Relaxed point defects in TiZrN4Zn2 (Pc)

Each is one defect in a periodic cell, named by the atoms that it adds and removes. Nearby atoms may have rearranged, and its site needn't be the most stable one. Unless it was free, the lattice is the bulk crystal's, which may come from another functional.

N in place of one Zn atom (N33Ti8Zn15Zr8, charge +2, atomic moments summing to 0.7 μB), loosely relaxed in r2SCAN:
64
Lattice="-5.223 6.3957 -5.477 -5.223 -6.3957 -5.477 -5.2592 6.3957 5.486" pbc="T T T"
N -9.498 -0.731 -9.101
Ti -10.511 0.599 -8.093
N -11.699 2.392 -7.262
N -9.474 0.721 -6.419
Zn -7.49 3.942 -6.39
Zn -7.465 -2.394 -6.25
Zn -7.54 0.688 -6.308
Zn -12.759 4.039 -6.325
N -9.401 4.043 -6.248
Ti -10.333 5.442 -5.512
Zr -10.441 2.282 -5.429
Zr -5.126 2.333 -5.259
N -6.521 3.961 -4.55
N -6.417 -2.408 -4.46
N -6.508 0.797 -4.519
N -11.739 4.11 -4.529
N -6.46 7.216 -4.489
N -12.166 7.545 -4.161
Zn -7.568 5.632 -3.729
N -9.53 5.748 -3.686
Zn -7.457 -0.759 -3.566
N -9.409 -0.709 -3.622
N -4.22 -0.685 -3.622
N -3.661 -3.964 -3.542
N -9.448 2.321 -3.501
Zn -7.521 2.335 -3.53
N -4.182 2.323 -3.489
Zn -12.812 5.6 -3.546
N -9.476 8.715 -3.475
N -12.894 8.404 -3.307
Zr -5.071 -2.454 -2.736
Ti -10.375 0.848 -2.698
Zr -5.225 4.008 -2.656
Zr -10.418 4.078 -2.675
Ti -10.392 7.193 -2.675
Ti -5.137 0.7 -2.574
N -12.139 8.703 -2.144
N -6.532 5.659 -1.836
N -6.432 -0.742 -1.695
N -11.691 2.368 -1.73
N -6.538 2.409 -1.703
N -11.737 5.588 -1.722
N -9.474 0.68 -0.906
Zn -2.296 0.757 -0.858
N -9.513 7.144 -0.92
Zn -7.561 7.191 -0.866
N -4.261 0.732 -0.842
Zn -7.554 0.86 -0.766
N -9.446 4.113 -0.776
Zn -7.528 4.069 -0.754
N -4.175 4.052 -0.774
N -9.479 10.441 -0.785
Ti -10.398 11.957 0.019
Zr -10.376 2.307 0.055
Zr -5.217 2.446 0.104
Ti -10.38 5.597 0.053
Ti -5.077 5.567 0.123
N -6.374 4.221 0.896
N -6.51 7.229 1.013
Zn -2.311 2.356 1.924
Zn -7.531 5.646 1.87
Zn -7.515 8.795 1.951
Zr -5.221 4.089 2.772
N -6.523 5.586 3.763

N in place of one Zn atom (N33Ti8Zn15Zr8, charge -2, atomic moments summing to 0.7 μB), loosely relaxed in r2SCAN:
64
Lattice="-5.223 6.3957 -5.477 -5.223 -6.3957 -5.477 -5.2592 6.3957 5.486" pbc="T T T"
N -9.446 -0.781 -9.118
N -9.364 2.078 -8.828
Ti -10.481 0.735 -8.129
N -11.767 2.358 -7.191
Zn -7.519 0.81 -6.397
N -9.454 0.71 -6.344
Zn -7.488 3.956 -6.303
Zn -12.711 4.055 -6.275
Zn -7.457 -2.415 -6.238
N -9.407 4.037 -6.239
Zr -10.42 2.331 -5.424
Ti -10.29 5.668 -5.412
N -6.47 0.79 -4.468
N -11.772 3.992 -4.459
N -6.498 3.983 -4.487
N -11.619 7.077 -4.502
N -6.481 7.179 -4.464
N -6.465 -2.462 -4.441
Zn -7.455 -0.804 -3.605
N -9.4 -0.727 -3.591
N -4.203 -0.633 -3.647
Zn -7.514 5.602 -3.619
Zn -12.767 5.652 -3.596
N -9.441 5.669 -3.636
N -9.434 2.301 -3.492
Zn -7.502 2.341 -3.53
N -4.19 2.316 -3.475
Zr -5.095 -2.382 -2.668
Ti -5.123 0.723 -2.718
Ti -10.364 0.789 -2.729
Zr -5.194 4.029 -2.658
Zr -10.444 4.063 -2.691
Ti -10.51 7.279 -2.748
N -6.443 -0.789 -1.764
N -6.494 5.613 -1.762
N -11.708 2.355 -1.708
N -6.569 2.408 -1.706
N -11.753 5.593 -1.693
N -11.666 8.738 -1.729
N -9.446 0.682 -0.875
N -4.208 0.738 -0.877
N -9.45 7.108 -0.884
Zn -7.502 0.751 -0.835
Zn -2.262 0.756 -0.841
N -4.155 4.039 -0.769
Zn -7.534 4.056 -0.753
N -9.456 4.15 -0.837
Zn -7.511 7.117 -0.805
N -9.427 10.473 -0.772
Ti -10.36 5.649 -0.038
Zr -10.357 2.329 0.056
Zr -5.303 2.373 0.078
Ti -5.023 5.538 0.106
Zr -10.38 8.741 0.091
Ti -10.344 11.964 0.056
N -6.355 4.182 0.911
N -6.475 7.195 1.076
N -8.797 3.039 1.536
Zn -2.309 2.359 1.949
Zn -7.528 5.604 1.875
N -4.246 2.304 1.974
Zn -7.523 8.767 1.973
Zr -5.315 4.002 2.816
N -6.529 5.576 3.764

N in place of one Zn atom (N33Ti8Zn15Zr8, charge -4, atomic moments summing to 0.9 μB), loosely relaxed in r2SCAN:
64
Lattice="-5.223 6.3957 -5.477 -5.223 -6.3957 -5.477 -5.2592 6.3957 5.486" pbc="T T T"
N -9.444 -0.685 -9.051
Ti -10.351 0.805 -8.104
N -11.725 2.379 -7.191
N -9.44 0.744 -6.401
Zn -7.514 0.767 -6.328
Zn -12.72 3.98 -6.252
Zn -7.493 4.149 -6.293
Zn -7.505 -2.294 -6.236
N -9.412 4.142 -6.248
Zr -5.218 2.434 -5.455
Ti -10.383 5.628 -5.469
Zr -5.226 -4.051 -5.4
Zr -10.316 2.333 -5.411
N -6.506 0.801 -4.486
N -11.748 4.034 -4.455
N -6.521 4.003 -4.477
N -6.53 -2.364 -4.436
N -11.696 7.119 -4.444
N -6.511 7.239 -4.447
Zn -7.532 -0.754 -3.575
N -4.342 -0.663 -3.64
Zn -7.508 2.37 -3.576
Zn -12.765 5.593 -3.561
N -9.44 5.678 -3.616
Zn -7.483 5.656 -3.628
N -4.216 -4.056 -3.493
N -9.449 -0.683 -3.547
N -4.216 2.348 -3.542
N -9.419 2.374 -3.478
Zn -12.795 8.562 -3.507
N -9.431 8.695 -3.483
Ti -10.474 0.741 -2.766
Zr -5.159 -2.314 -2.686
Ti -5.133 0.801 -2.742
Zr -10.469 4.024 -2.657
Ti -10.323 7.159 -2.738
Zr -5.162 4.079 -2.639
N -6.508 2.339 -1.786
N -6.49 -0.792 -1.689
N -11.797 2.453 -1.704
N -11.731 5.647 -1.719
N -6.558 5.589 -1.721
N -11.821 8.822 -1.738
Zn -7.596 3.92 -1.008
N -4.219 0.693 -0.913
Zn -7.495 0.775 -0.856
Zn -2.29 0.799 -0.877
N -9.462 7.146 -0.871
N -9.414 0.78 -0.822
N -4.185 4.035 -0.793
N -9.415 10.478 -0.776
N -9.479 4.088 -0.74
Zn -7.512 7.152 -0.732
Ti -10.28 12.034 -0.037
Zr -5.141 2.379 0.067
Ti -10.341 5.663 0.07
Ti -5.423 5.522 0.217
N -6.565 3.709 0.832
N -6.41 7.382 1.045
N -6.905 4.922 1.424
Zn -2.292 2.383 1.99
Zn -7.554 8.742 1.962
Zr -5.389 4.102 2.733
N -6.381 5.707 3.985

N in place of one Zr atom (N33Ti8Zn16Zr7, charge +1), loosely relaxed in r2SCAN:
64
Lattice="-5.223 6.3957 -5.477 -5.223 -6.3957 -5.477 -5.2592 6.3957 5.486" pbc="T T T"
N -9.517 -0.712 -9.077
Ti -10.682 0.567 -8.09
N -11.694 2.353 -7.288
N -9.489 0.704 -6.419
Zn -7.541 0.729 -6.351
Zn -7.544 4.05 -6.38
Zn -7.435 -2.516 -6.262
Zn -12.821 4.081 -6.253
N -9.456 4.082 -6.316
Zr -10.36 2.385 -5.482
Zr -5.239 2.302 -5.431
Ti -10.347 5.553 -5.407
Ti -5.453 5.48 -5.228
N -11.745 4.053 -4.551
N -6.607 -2.271 -4.477
N -6.543 4.048 -4.483
N -11.753 7.203 -4.468
N -6.526 0.87 -4.441
N -6.556 7.047 -4.399
N -4.131 -4.094 -3.959
Zn -7.593 -0.661 -3.674
N -4.248 -0.746 -3.631
N -9.518 -0.631 -3.618
Zn -12.795 5.635 -3.57
N -9.524 5.658 -3.634
N -9.502 2.272 -3.511
Zn -7.574 2.343 -3.498
N -4.214 2.292 -3.529
Zn -7.633 5.561 -3.546
N -9.421 8.722 -3.458
Ti -10.757 0.892 -2.856
Zr -5.432 -2.284 -2.762
Ti -5.074 0.742 -2.73
Ti -10.343 7.135 -2.673
Zr -10.446 3.933 -2.57
Zr -5.135 3.942 -2.616
N -11.82 2.349 -1.887
N -6.529 -0.778 -1.762
N -6.512 2.437 -1.732
N -11.736 5.609 -1.725
N -6.501 5.625 -1.716
N -11.81 8.817 -1.717
N -4.224 0.694 -0.893
Zn -7.339 0.795 -0.885
N -9.493 7.136 -0.911
Zn -2.235 0.874 -0.786
Zn -7.503 4.027 -0.76
N -9.385 4.241 -0.83
Zn -7.58 7.232 -0.839
N -4.175 4.071 -0.748
N -9.511 10.544 -0.677
N -9.376 1.105 -0.491
Ti -10.42 5.497 -0.023
Zr -5.105 2.325 0.129
Ti -5.08 5.582 0.086
N -9.439 1.781 0.464
N -6.489 4.061 1.012
N -6.562 7.185 0.992
Zn -2.243 2.347 1.763
Zn -7.585 8.91 1.819
Zn -7.587 5.559 1.902
Zn -7.341 2.42 1.954
Zr -5.108 4.121 2.869
N -6.477 5.679 3.771

N in place of one Zr atom (N33Ti8Zn16Zr7, charge -1), loosely relaxed in r2SCAN:
64
Lattice="-5.223 6.3957 -5.477 -5.223 -6.3957 -5.477 -5.2592 6.3957 5.486" pbc="T T T"
N -9.48 -0.75 -9.141
N -9.353 2.257 -8.843
Ti -10.371 0.822 -8.28
N -11.757 2.383 -7.256
Zn -7.52 3.999 -6.36
N -9.451 0.707 -6.345
Zn -7.509 0.757 -6.32
Zn -12.782 4.059 -6.32
N -9.424 4.089 -6.282
Zn -7.429 -2.531 -6.244
Zr -10.397 2.418 -5.51
Ti -10.328 5.589 -5.491
Ti -5.476 5.446 -5.219
N -6.585 -2.271 -4.461
N -11.756 4.019 -4.54
N -6.547 4.035 -4.474
N -6.511 0.851 -4.415
N -6.535 7.035 -4.396
N -11.719 7.188 -4.438
N -4.231 -0.732 -3.65
Zn -7.575 -0.715 -3.611
N -9.523 -0.638 -3.604
Zn -12.773 5.604 -3.607
N -9.505 5.651 -3.632
N -9.51 2.278 -3.524
Zn -7.573 2.333 -3.501
N -4.239 2.295 -3.494
N -9.408 8.722 -3.473
Zn -7.596 5.607 -3.421
Ti -10.731 0.84 -2.916
Zr -5.224 -2.457 -2.849
Ti -5.111 0.708 -2.751
Ti -10.345 7.117 -2.704
Zr -10.469 3.942 -2.594
Zr -5.184 3.985 -2.592
N -11.844 2.355 -1.907
N -6.476 -0.772 -1.731
N -6.545 2.434 -1.715
N -11.739 5.613 -1.721
N -6.475 5.573 -1.651
N -11.759 8.799 -1.684
N -4.214 0.71 -0.881
N -9.471 7.117 -0.914
Zn -7.533 7.166 -0.923
Zn -7.289 0.777 -0.846
Zn -2.232 0.881 -0.794
N -4.17 4.076 -0.755
N -9.401 4.214 -0.835
N -9.28 1.022 -0.706
Zn -7.517 4.009 -0.715
N -9.495 10.524 -0.688
N -9.915 1.819 -0.199
Ti -10.428 5.498 -0.045
Ti -5.104 5.632 -0.013
Zr -5.146 2.356 0.144
Zr -10.426 8.693 0.053
N -6.561 7.16 0.979
N -6.517 3.984 1.064
Zn -2.221 2.35 1.78
Zn -7.614 8.887 1.82
Zn -7.575 5.531 1.891
Zn -7.496 2.362 1.987
Zr -5.135 4.101 2.856
N -6.478 5.679 3.781

N in place of one Zr atom (N33Ti8Zn16Zr7, charge -3), loosely relaxed in r2SCAN:
64
Lattice="-5.223 6.3957 -5.477 -5.223 -6.3957 -5.477 -5.2592 6.3957 5.486" pbc="T T T"
N -9.458 -0.696 -9.106
N -9.379 2.28 -8.85
Ti -10.412 0.868 -8.283
N -11.741 2.392 -7.231
N -9.458 0.73 -6.326
Zn -7.517 0.778 -6.317
Zn -12.759 4.071 -6.334
N -9.403 4.088 -6.268
Zn -7.482 4.078 -6.26
Zn -7.444 -2.501 -6.217
Zr -10.397 2.439 -5.479
Ti -10.319 5.606 -5.515
Zr -5.204 2.384 -5.435
Ti -5.266 5.756 -5.355
N -11.769 4.019 -4.528
N -6.618 -2.259 -4.425
N -6.519 0.835 -4.385
N -6.561 4.019 -4.427
N -11.704 7.198 -4.425
N -6.636 7.038 -4.289
N -4.215 -0.705 -3.655
Zn -7.595 -0.705 -3.596
N -9.54 -0.638 -3.592
Zn -12.759 5.608 -3.604
N -9.533 5.634 -3.607
N -9.505 2.277 -3.502
N -4.25 2.322 -3.495
Zn -7.565 2.368 -3.501
Zn -7.611 5.555 -3.449
Zr -5.213 -2.417 -2.862
Ti -10.728 0.832 -2.9
Ti -5.126 0.73 -2.776
Zr -5.221 4.054 -2.68
Ti -10.346 7.121 -2.735
Zr -10.46 3.91 -2.55
N -11.883 2.379 -1.897
N -6.402 -0.786 -1.719
N -6.524 2.45 -1.705
N -11.752 5.62 -1.7
N -11.794 8.823 -1.682
N -6.493 5.569 -1.605
N -4.197 0.726 -0.874
Zn -7.247 0.81 -0.873
N -9.492 7.154 -0.909
Zn -7.554 7.171 -0.915
N -9.101 0.445 -0.764
N -4.18 4.103 -0.762
N -9.414 4.27 -0.812
N -9.455 10.424 -0.765
Zn -2.211 0.914 -0.725
Zn -7.546 3.978 -0.71
N -9.944 1.266 -0.434
Ti -10.43 5.567 -0.051
Ti -5.126 5.644 -0.036
Zr -5.142 2.389 0.102
N -6.573 7.178 0.997
N -6.538 3.977 1.054
Zn -2.231 2.372 1.806
Zn -7.623 8.892 1.825
Zn -7.566 5.54 1.907
N -4.195 2.328 1.986
Zn -7.521 2.363 1.976
Zr -5.147 4.077 2.851
N -6.507 5.687 3.758

N in place of one Zr atom (N33Ti8Zn16Zr7, charge -5), loosely relaxed in r2SCAN:
64
Lattice="-5.223 6.3957 -5.477 -5.223 -6.3957 -5.477 -5.2592 6.3957 5.486" pbc="T T T"
N -9.446 -0.682 -9.116
N -9.363 2.294 -8.799
Ti -10.414 0.897 -8.285
N -11.749 2.38 -7.261
N -9.477 0.715 -6.32
Zn -7.536 0.791 -6.309
Zn -12.755 4.036 -6.335
Zn -7.491 4.073 -6.259
Zn -7.475 -2.488 -6.203
N -9.415 4.058 -6.25
Ti -10.324 5.532 -5.498
Zr -10.434 2.334 -5.391
Zr -5.223 2.391 -5.418
Ti -5.184 5.857 -5.421
N -11.765 4.048 -4.533
N -6.589 -2.252 -4.428
N -6.521 0.823 -4.387
N -6.567 4.001 -4.437
N -11.73 7.226 -4.391
N -6.622 7.055 -4.33
N -9.495 -0.738 -3.683
Zn -7.565 -0.719 -3.565
N -4.197 -0.698 -3.633
Zn -12.755 5.626 -3.589
N -9.541 5.651 -3.603
N -9.472 2.333 -3.475
N -4.268 2.33 -3.493
Zn -7.539 2.376 -3.48
Zn -7.613 5.557 -3.507
Zr -5.194 -2.422 -2.831
Ti -5.114 0.745 -2.747
Zr -5.23 4.119 -2.674
Ti -10.356 7.145 -2.724
Ti -10.457 0.864 -2.486
Zr -10.499 3.926 -2.534
N -11.956 2.441 -1.918
N -6.384 -0.803 -1.701
N -6.532 2.412 -1.682
N -11.77 5.631 -1.68
N -6.533 5.553 -1.683
N -11.801 8.815 -1.687
N -9.111 0.311 -1.124
N -4.206 0.719 -0.868
Zn -7.562 7.145 -0.92
N -9.509 7.163 -0.899
Zn -7.312 0.769 -0.789
Zn -2.214 0.95 -0.751
N -4.211 4.078 -0.771
N -9.418 4.286 -0.813
N -9.449 10.388 -0.758
Zn -7.55 3.981 -0.726
N -10.019 1.265 -0.624
Ti -10.432 5.556 -0.018
Zr -5.161 2.377 0.082
Ti -5.146 5.643 0.067
N -6.557 7.199 0.933
N -6.544 4.01 1.046
Zn -2.229 2.387 1.785
Zn -7.617 8.798 1.802
Zn -7.51 5.666 1.881
N -4.198 2.324 1.982
Zn -7.519 2.408 1.966
Zr -5.157 4.094 2.856
N -6.522 5.65 3.764

N in place of one Zr atom (N33Ti8Zn16Zr7, charge -2, atomic moments summing to 0.8 μB), loosely relaxed in r2SCAN:
64
Lattice="-5.223 6.3957 -5.477 -5.223 -6.3957 -5.477 -5.2592 6.3957 5.486" pbc="T T T"
N -9.466 -0.714 -9.129
N -9.367 2.271 -8.836
Ti -10.379 0.866 -8.241
N -11.731 2.376 -7.249
N -9.455 0.72 -6.339
Zn -7.51 0.771 -6.315
Zn -12.771 4.068 -6.331
N -9.41 4.093 -6.274
Zn -7.493 4.05 -6.309
Zn -7.436 -2.515 -6.227
Zr -10.389 2.438 -5.476
Ti -10.323 5.601 -5.506
Ti -5.391 5.636 -5.243
N -11.762 4.018 -4.54
N -6.519 4.056 -4.463
N -6.611 -2.273 -4.438
N -6.516 0.845 -4.398
N -11.708 7.198 -4.431
N -6.606 7.019 -4.34
N -4.223 -0.711 -3.653
Zn -7.586 -0.712 -3.605
N -9.532 -0.636 -3.6
Zn -12.759 5.607 -3.606
N -9.521 5.643 -3.617
N -9.499 2.281 -3.511
N -4.242 2.312 -3.492
Zn -7.562 2.353 -3.502
Zn -7.608 5.558 -3.426
Zr -5.221 -2.426 -2.866
Ti -10.73 0.829 -2.915
Ti -5.124 0.723 -2.769
Ti -10.343 7.122 -2.72
Zr -10.46 3.919 -2.566
Zr -5.201 4.019 -2.633
N -11.863 2.371 -1.904
N -6.436 -0.781 -1.726
N -6.535 2.445 -1.713
N -11.745 5.617 -1.711
N -11.781 8.819 -1.681
N -6.489 5.568 -1.623
N -4.21 0.723 -0.877
Zn -7.276 0.793 -0.864
N -9.482 7.141 -0.911
Zn -7.545 7.17 -0.917
Zn -2.229 0.898 -0.782
N -4.174 4.094 -0.76
N -9.41 4.257 -0.824
N -9.208 0.609 -0.717
Zn -7.539 3.989 -0.71
N -9.473 10.467 -0.732
N -9.92 1.485 -0.369
Ti -10.427 5.547 -0.049
Ti -5.125 5.631 -0.027
Zr -10.437 8.754 0.048
Zr -5.147 2.379 0.128
N -6.568 7.172 0.984
N -6.53 3.982 1.056
Zn -2.228 2.354 1.796
Zn -7.616 8.89 1.817
Zn -7.573 5.536 1.899
N -4.19 2.328 1.993
Zn -7.509 2.365 1.981
Zr -5.14 4.092 2.859
N -6.498 5.693 3.752

N in place of one Zr atom (N33Ti8Zn16Zr7, charge -4, atomic moments summing to 0.8 μB), loosely relaxed in r2SCAN:
64
Lattice="-5.223 6.3957 -5.477 -5.223 -6.3957 -5.477 -5.2592 6.3957 5.486" pbc="T T T"
N -9.443 -0.696 -9.113
N -9.368 2.29 -8.821
Ti -10.414 0.916 -8.257
N -11.746 2.37 -7.266
N -9.476 0.717 -6.331
Zn -7.532 0.793 -6.31
Zn -12.761 4.043 -6.339
Zn -7.487 4.083 -6.272
Zn -7.466 -2.488 -6.205
N -9.408 4.057 -6.248
Ti -10.324 5.514 -5.491
Zr -10.434 2.34 -5.411
Zr -5.21 2.382 -5.407
Ti -5.218 5.763 -5.313
N -6.538 4.035 -4.45
N -11.76 4.061 -4.548
N -6.586 -2.256 -4.427
N -6.533 0.84 -4.396
N -11.731 7.239 -4.387
N -6.605 7.036 -4.339
N -9.5 -0.729 -3.67
Zn -7.567 -0.714 -3.582
N -4.209 -0.706 -3.642
Zn -12.748 5.637 -3.585
N -9.537 5.654 -3.612
N -9.476 2.327 -3.473
N -4.266 2.326 -3.488
Zn -7.543 2.37 -3.483
Zn -7.614 5.559 -3.491
Zr -5.206 -2.421 -2.828
Ti -5.11 0.744 -2.741
Ti -10.352 7.156 -2.721
Ti -10.474 0.872 -2.566
Zr -5.236 4.083 -2.639
Zr -10.515 3.942 -2.549
N -11.948 2.449 -1.922
N -6.414 -0.796 -1.712
N -6.538 2.413 -1.685
N -6.535 5.548 -1.674
N -11.766 5.633 -1.688
N -11.786 8.818 -1.691
N -9.128 0.373 -1.114
N -4.205 0.718 -0.877
Zn -7.553 7.146 -0.91
N -9.498 7.159 -0.901
Zn -7.289 0.761 -0.776
Zn -2.213 0.927 -0.781
N -4.203 4.084 -0.761
N -9.439 4.248 -0.804
Zn -7.561 3.98 -0.714
N -9.462 10.425 -0.745
N -10.001 1.223 -0.623
Ti -10.427 5.56 -0.031
Zr -5.14 2.364 0.091
Ti -5.149 5.634 0.065
N -6.535 4.018 1.042
N -6.548 7.209 0.952
Zn -2.223 2.376 1.773
Zn -7.619 8.81 1.803
Zn -7.524 5.668 1.886
N -4.189 2.329 1.987
Zn -7.522 2.421 1.967
Zr -5.171 4.097 2.859
N -6.526 5.664 3.75

N in place of one Ti atom (N33Ti7Zn16Zr8, charge +1), loosely relaxed in r2SCAN:
64
Lattice="-5.223 6.3957 -5.477 -5.223 -6.3957 -5.477 -5.2592 6.3957 5.486" pbc="T T T"
N -9.479 -0.689 -9.134
Ti -10.341 0.821 -8.18
N -11.742 2.352 -7.211
N -9.444 0.725 -6.363
Zn -7.472 0.7 -6.276
Zn -12.758 4.013 -6.285
Zn -7.493 4 -6.26
N -9.424 4.09 -6.31
Zn -7.461 -2.222 -6.228
Ti -10.31 5.616 -5.538
Zr -5.326 -4.044 -5.394
Zr -5.186 2.234 -5.396
Zr -10.409 2.395 -5.408
N -11.764 3.985 -4.501
N -6.509 4.021 -4.471
N -11.746 7.209 -4.473
N -6.494 7.176 -4.475
N -6.628 -2.503 -4.403
N -6.57 0.911 -4.362
N -4.175 -0.867 -4.055
Zn -7.493 -0.774 -3.693
Zn -12.83 5.579 -3.685
N -9.453 -0.707 -3.611
Zn -7.584 2.486 -3.568
Zn -7.561 5.646 -3.582
N -9.513 5.691 -3.647
N -4.23 -4.072 -3.517
N -4.246 2.288 -3.474
N -9.481 2.371 -3.458
N -9.499 8.645 -3.457
Ti -10.665 7.106 -2.856
Zr -5.266 -2.342 -2.755
Ti -10.341 0.808 -2.705
Ti -5.428 0.965 -2.671
Zr -10.54 4.112 -2.676
Zr -5.18 4.092 -2.711
N -11.837 5.649 -1.904
N -6.473 -0.772 -1.733
N -11.766 2.414 -1.724
N -6.531 2.363 -1.721
N -6.504 5.585 -1.718
N -11.738 8.727 -1.716
N -9.499 0.733 -0.864
N -4.247 0.72 -0.945
Zn -2.309 0.764 -0.898
Zn -7.462 7.15 -0.854
Zn -7.565 0.738 -0.81
Zn -7.469 4.001 -0.791
N -4.19 4.107 -0.766
N -9.465 10.433 -0.723
N -9.446 4.381 -0.608
N -9.414 6.744 -0.559
Ti -5.096 5.634 0.045
Ti -10.406 12.004 0.018
Zr -5.098 2.395 0.081
N -9.46 5.559 0.092
N -6.516 3.982 1.011
N -6.481 7.184 1.04
Zn -7.458 5.628 1.921
Zn -2.361 2.316 1.968
Zn -7.57 2.437 1.966
Zn -7.566 8.741 1.965
Zr -5.173 4.004 2.846
N -6.526 5.589 3.759

N in place of one Ti atom (N33Ti7Zn16Zr8, charge -1), loosely relaxed in r2SCAN:
64
Lattice="-5.223 6.3957 -5.477 -5.223 -6.3957 -5.477 -5.2592 6.3957 5.486" pbc="T T T"
N -9.485 -0.706 -9.124
Ti -10.357 0.728 -8.18
N -11.777 2.359 -7.163
N -9.422 0.725 -6.362
Zn -7.451 0.67 -6.262
Zn -12.742 4.033 -6.315
Zn -7.494 4.005 -6.262
Zn -7.454 -2.216 -6.21
N -9.42 4.074 -6.223
Ti -10.326 5.611 -5.506
Zr -5.336 -4.042 -5.37
Zr -5.239 2.23 -5.372
Zr -10.426 2.372 -5.436
N -11.769 3.979 -4.505
N -6.513 4.006 -4.47
N -11.761 7.211 -4.478
N -6.5 7.181 -4.466
N -6.621 -2.52 -4.388
N -6.564 0.907 -4.369
Zn -7.443 -0.771 -3.698
Zn -12.846 5.583 -3.728
N -9.421 -0.714 -3.61
Zn -7.563 5.63 -3.631
N -9.521 5.691 -3.61
N -4.225 -4.066 -3.543
N -4.207 2.302 -3.531
N -9.48 2.363 -3.463
Zn -7.554 2.42 -3.478
N -9.515 8.647 -3.469
Zn -7.588 8.719 -3.47
N -4.107 -0.701 -3.318
Ti -10.675 7.118 -2.873
Zr -5.188 -2.34 -2.738
Ti -5.12 0.678 -2.73
Ti -10.324 0.796 -2.717
Zr -5.199 4.016 -2.701
Zr -10.59 4.072 -2.71
N -11.906 5.633 -1.956
N -6.413 5.655 -1.763
N -6.473 -0.753 -1.702
N -11.782 2.406 -1.73
N -6.574 2.493 -1.667
N -11.758 8.737 -1.733
N -9.478 0.746 -0.867
Zn -7.533 0.821 -0.896
Zn -2.297 0.752 -0.887
Zn -7.485 7.121 -0.86
N -4.227 0.734 -0.827
Zn -7.488 4.121 -0.792
N -4.184 4.098 -0.763
N -9.418 4.417 -0.714
N -9.406 6.768 -0.694
N -9.448 10.439 -0.735
N -9.954 5.602 -0.425
Zr -5.177 2.407 0.037
Ti -5.08 5.638 0.043
Ti -10.37 11.992 -0.025
N -6.516 4.03 1.031
N -6.454 7.161 1.047
Zn -7.481 5.622 1.923
Zn -7.549 8.712 1.941
Zn -7.576 2.445 1.96
Zr -5.169 3.99 2.833
N -6.472 5.59 3.811

N in place of one Ti atom (N33Ti7Zn16Zr8, charge -3), loosely relaxed in r2SCAN:
64
Lattice="-5.223 6.3957 -5.477 -5.223 -6.3957 -5.477 -5.2592 6.3957 5.486" pbc="T T T"
N -9.467 -0.722 -9.116
N -9.474 2.28 -8.969
Ti -10.351 0.709 -8.181
N -11.754 2.429 -7.146
Zn -7.427 0.681 -6.256
N -9.392 0.776 -6.336
Zn -7.517 3.959 -6.267
Zn -12.757 4.087 -6.324
Zn -7.498 -2.231 -6.199
N -9.444 4.093 -6.241
Zr -5.181 2.23 -5.379
Zr -10.447 2.447 -5.405
Ti -10.396 5.63 -5.395
Zr -5.474 -4.148 -5.338
N -11.807 7.192 -4.571
N -11.782 4.003 -4.504
N -6.52 4.055 -4.467
N -6.651 -2.521 -4.391
N -6.572 0.909 -4.376
N -6.58 7.133 -4.388
Zn -7.482 -0.762 -3.676
Zn -12.792 5.656 -3.672
N -9.531 5.725 -3.684
N -9.457 -0.684 -3.603
Zn -7.59 5.599 -3.589
N -4.217 2.303 -3.501
Zn -7.555 2.438 -3.5
N -4.148 -0.693 -3.389
N -9.488 2.378 -3.44
Zn -7.593 8.737 -3.398
Zr -5.186 -2.357 -2.746
Ti -5.184 0.647 -2.741
Ti -10.367 0.865 -2.678
Zr -5.155 3.993 -2.674
Zr -10.566 4.116 -2.573
Ti -10.391 7.199 -2.578
N -11.865 5.623 -1.872
N -6.531 -0.734 -1.789
N -11.862 2.279 -1.761
N -6.596 2.539 -1.689
N -6.358 5.727 -1.724
N -11.76 8.733 -1.729
N -8.994 4.677 -1.173
N -9.383 7.281 -1.039
N -9.54 0.743 -0.863
Zn -2.382 0.672 -0.921
Zn -7.589 0.841 -0.907
N -4.29 0.714 -0.846
Zn -7.494 7.19 -0.802
N -4.219 4.089 -0.746
Zn -7.213 4.185 -0.702
N -9.465 10.486 -0.745
N -9.697 3.924 -0.526
Ti -5.029 5.723 0.028
Ti -10.429 11.921 0.017
Zr -5.229 2.316 0.091
N -6.476 7.152 1.023
N -6.578 3.996 1.115
Zn -7.513 5.639 1.911
Zn -7.561 8.743 1.91
Zn -7.581 2.319 1.954
N -4.275 2.345 1.962
Zr -5.207 4.044 2.79
N -6.524 5.56 3.827

N in place of one Ti atom (N33Ti7Zn16Zr8, charge -5), loosely relaxed in r2SCAN:
64
Lattice="-5.223 6.3957 -5.477 -5.223 -6.3957 -5.477 -5.2592 6.3957 5.486" pbc="T T T"
N -9.494 -0.689 -9.118
Ti -10.41 0.787 -8.256
N -11.773 2.376 -7.17
N -9.44 0.753 -6.357
Zn -7.468 0.707 -6.258
Zn -12.765 4.064 -6.337
Zn -7.52 4.004 -6.242
N -9.45 4.111 -6.244
Zn -7.434 -2.114 -6.145
Zr -5.237 -3.951 -5.432
Zr -5.202 2.254 -5.388
Zr -10.462 2.456 -5.446
Ti -10.36 5.623 -5.379
N -11.797 7.21 -4.586
N -11.777 4.028 -4.52
N -6.566 0.912 -4.367
N -6.548 4.018 -4.436
N -6.519 7.159 -4.408
N -6.754 -2.533 -4.305
Zn -7.497 -0.738 -3.675
Zn -12.811 5.663 -3.703
N -9.471 -0.706 -3.635
N -9.471 2.295 -3.564
Zn -7.549 5.602 -3.563
N -9.496 5.687 -3.595
N -4.227 -4.073 -3.496
N -4.18 2.336 -3.524
Zn -7.555 2.444 -3.489
Zn -7.613 8.707 -3.435
N -4.119 -0.627 -3.305
Zr -5.213 -2.272 -2.804
Ti -5.177 0.725 -2.708
Ti -10.369 0.875 -2.734
Zr -5.158 4.002 -2.683
Zr -10.469 4.114 -2.498
Ti -10.435 7.183 -2.538
N -11.923 5.694 -1.939
N -6.508 -0.743 -1.764
N -11.766 2.323 -1.771
N -6.446 2.432 -1.74
N -6.47 5.653 -1.7
N -11.798 8.761 -1.718
N -9.053 3.496 -1.087
N -9.405 7.31 -1.025
N -9.487 0.648 -0.922
Zn -7.558 0.838 -0.918
N -4.216 0.715 -0.782
Zn -2.286 0.762 -0.84
N -4.191 4.113 -0.764
Zn -7.526 7.154 -0.78
Zn -7.328 4.098 -0.738
N -9.473 10.483 -0.742
N -10.018 4.384 -0.448
Ti -5.069 5.688 0.001
Ti -10.402 12.034 -0.016
Zr -5.2 2.325 0.079
N -6.505 7.177 1.036
N -6.562 4.011 1.086
Zn -7.553 2.334 1.944
Zn -7.507 5.637 1.917
Zn -7.524 8.803 1.93
N -4.308 2.344 1.982
Zr -5.204 4.046 2.812
N -6.538 5.571 3.832
